Relaxed surfaces of Ba2W2N5 (C2/m)

Miller indices refer to the conventional cell with roughly a = 11.8 Å, b = 4.0 Å, c = 6.7 Å, beta = 100.4°. A slab's termination, or an adsorbate's site, needn't be the most stable one. Unless it was free, the lattice is the bulk crystal's, which may come from another functional.

A (111) slab (24 Ba, 60 N and 24 W atoms), relaxed in r2SCAN+rVV10 with the first 36 atoms held:
108
Lattice="9.675 0 0 2.1855 9.6033 0 0 0 33.6736" pbc="T T F"
N 3.131 2.691 14.175
N 9.061 7.492 14.175
N 1.349 0.289 14.481
N 7.28 5.091 14.481
Ba 5.631 2.958 15.007
Ba 1.887 7.76 15.007
W 2.326 4.299 15.125
W 8.257 9.101 15.125
N 4.321 0.332 15.268
N 10.252 5.134 15.268
W 2.572 1.167 15.412
W 8.502 5.969 15.412
Ba 8.942 2.508 15.53
Ba 5.197 7.31 15.53
N 7.293 0.376 16.056
N 3.549 5.178 16.056
N 1.767 2.776 16.362
N 7.697 7.578 16.362
N 2.327 0.456 17.312
N 8.257 5.258 17.312
N 6.475 2.856 17.618
N 2.73 7.658 17.618
Ba 4.827 0.724 18.144
Ba 10.757 5.525 18.144
W 1.522 2.065 18.262
W 7.452 6.866 18.262
N 9.447 2.899 18.405
N 5.702 7.701 18.405
W 7.698 3.734 18.549
W 3.953 8.536 18.549
Ba 8.137 0.274 18.667
Ba 4.393 5.075 18.667
N 2.744 2.943 19.193
N 8.675 7.745 19.193
N 0.963 0.541 19.499
N 6.893 5.343 19.499
N 8.363 2.556 7.789
N 4.618 7.358 7.789
N 3.23 4.618 8.216
N 9.16 9.42 8.216
Ba 1.241 2.802 8.369
Ba 7.171 7.604 8.369
N 0.155 0.193 8.942
W 7.764 3.891 8.929
N 6.085 4.995 8.942
W 4.02 8.693 8.929
W 8.052 0.926 9.046
W 4.307 5.728 9.046
Ba 4.663 2.371 9.245
Ba 10.593 7.173 9.245
N 3.298 0.002 9.483
N 9.228 4.803 9.483
N 7.195 2.592 10.199
N 3.45 7.394 10.199
N 7.736 0.184 10.983
N 3.991 4.985 10.983
N 2.262 2.541 11.208
N 8.192 7.343 11.208
Ba 0.53 0.507 11.871
Ba 6.46 5.309 11.871
W 6.927 1.745 12.011
W 3.183 6.546 12.011
N 5.16 2.597 12.13
N 11.09 7.399 12.13
W 3.416 3.434 12.238
W 9.347 8.235 12.238
Ba 9.785 4.748 12.27
Ba 6.04 9.55 12.27
N 8.167 2.61 12.95
N 4.423 7.412 12.95
N 6.33 0.216 13.214
N 2.585 5.018 13.214
N 7.439 3.016 20.46
N 3.694 7.818 20.46
N 5.601 0.622 20.724
N 1.856 5.423 20.724
Ba 9.914 3.286 21.404
W 6.608 4.6 21.436
Ba 6.169 8.087 21.404
W 2.863 9.401 21.436
N 8.609 0.635 21.544
N 4.864 5.436 21.544
W 6.841 1.487 21.662
W 3.097 6.289 21.662
Ba 3.564 2.725 21.802
Ba 9.494 7.526 21.802
N 1.832 0.69 22.465
N 7.762 5.492 22.465
N 6.033 3.048 22.69
N 2.288 7.85 22.69
N 6.574 0.64 23.475
N 2.829 5.441 23.475
N 0.796 3.23 24.19
N 6.726 8.032 24.19
Ba 9.106 0.861 24.429
Ba 5.361 5.663 24.429
W 5.717 2.306 24.627
W 1.972 7.107 24.627
N 3.939 3.039 24.731
W 2.26 4.142 24.745
N 9.869 7.84 24.731
W 8.19 8.944 24.745
Ba 2.852 0.43 25.304
Ba 8.783 5.231 25.304
N 6.794 3.415 25.458
N 3.049 8.217 25.458
N 5.406 0.675 25.884
N 1.661 5.477 25.884
